Relaxed structures from a DFT study of the etch step (*Ge)(*GeH)(*Si)Si(OH) + HF(g) + HF(g) → (*Ge)(*Si)SiF(OH) + *GeH2 + HF(g) (HF breaking the Si-Ge dimer bond, with a second HF as the proton's relay) on Si0.5Ge0.5(100), with OH on each dimer's Si and H on its Ge, on alternate sides of the row

They can include metastable forms, forms that only their symmetry keeps from distorting, and reference structures, such as a clean host or a free molecule. Many lattices were held, and may come from another functional. Learned potentials proposed many of the starting structures, and made any amorphous part.

A slab (1 F, 28 Ge, 25 H, 4 O and 28 Si atoms), relaxed in r2SCAN+rVV10 with the first 32 atoms held:
86
Lattice="11.0667 0 0 0 11.0667 0 0 0 27.5" pbc="T T F"
H 3.598 0.842 6.015
H 9.121 0.841 6.005
H 4.704 1.916 6.021
H 10.257 1.954 6.036
H 0.807 3.582 6.037
H 6.372 3.599 6.017
H 1.93 4.685 6.029
H 7.483 4.721 6.046
H 9.133 6.326 6.044
H 3.584 6.371 6
H 4.724 7.489 6.036
H 10.237 7.505 6.044
H 0.831 9.102 6.049
H 6.342 9.119 6.042
H 1.928 10.234 6.017
H 7.467 10.225 6.018
Ge 2.767 0 6.959
Ge 8.3 0 6.959
Si 0 2.767 6.959
Ge 5.533 2.767 6.959
Ge 2.767 5.533 6.959
Si 8.3 5.533 6.959
Si 0 8.3 6.959
Si 5.533 8.3 6.959
Si 1.383 1.383 8.343
Ge 6.917 1.383 8.343
Si 4.15 4.15 8.343
Ge 9.683 4.15 8.343
Si 1.383 6.917 8.343
Si 6.917 6.917 8.343
Ge 4.15 9.683 8.343
Ge 9.683 9.683 8.343
Si 2.741 2.801 9.673
Si 0.037 5.521 9.705
Ge 5.532 5.535 9.728
Ge 2.753 8.279 9.745
Si 8.264 8.281 9.688
Si 5.54 11.064 9.717
Ge 0.001 0.044 9.765
Ge 8.336 2.736 9.792
Ge 4.138 1.408 11.037
Ge 9.643 6.877 11.039
Si 1.367 4.128 11.089
Si 6.935 4.163 11.069
Si 1.399 9.701 11.068
Ge 6.905 9.663 11.124
Si 9.719 1.397 11.236
Ge 4.159 6.919 11.228
Ge 5.573 2.814 12.445
Si 8.241 5.502 12.431
Ge 11.044 8.329 12.385
Si 2.77 11.057 12.376
Si 0.062 2.784 12.544
Ge 2.696 5.482 12.586
Si 5.542 8.336 12.611
Ge 8.321 11.032 12.601
Si 1.438 1.293 13.817
Si 6.969 6.896 13.844
Si 4.088 9.765 13.844
Ge 9.675 4.208 13.876
Ge 1.285 6.975 13.936
Si 9.761 9.623 13.926
Ge 6.856 1.391 13.954
Ge 4.166 4.097 13.963
Si 5.004 0.425 15.136
Ge 3.25 2.157 15.148
Ge 8.793 7.795 15.139
Ge 2.255 8.887 15.11
Si 0.494 10.596 15.08
Si 5.511 5.646 15.191
Si 10.522 6.044 15.167
Ge 8.512 2.587 15.271
H 9.577 1.522 15.575
O 4.596 6.771 15.958
F 6.321 4.827 16.316
H 3.815 6.494 16.448
H 2.815 2.487 16.601
H 8.037 3.125 16.619
H 8.368 8.156 16.582
H 2.596 8.59 16.59
O 10.875 5.532 16.707
O 5.352 10.94 16.659
O 0.09 10.959 16.652
H 0.656 0.528 17.101
H 5.835 0.468 17.24
H 10.807 6.189 17.406
